Relaxed crystal structures

Rh2Ti3Se7S (Cm), relaxed in r2SCAN:
{"group": "Cm", "cell": {"a": 11.922, "b": 7.335, "c": 8.416, "beta": 133.53}, "sites": [["Ti", "2a", 0, 0, 0], ["Ti", "4b", -0.0008, 0.2935, 0.5011], ["Rh", "2a", 0.2781, 0, 0.0355], ["Rh", "2a", 0.7188, 0, 0.958], ["Se", "2a", 0.0066, 0, 0.3074], ["Se", "2a", 0.9888, 0, 0.688], ["S", "2a", 0.4422, 0, 0.6498], ["Se", "2a", 0.5679, 0, 0.3474], ["Se", "4b", 0.2103, 0.2523, 0.1591], ["Se", "4b", 0.7882, 0.2534, 0.8366]]}
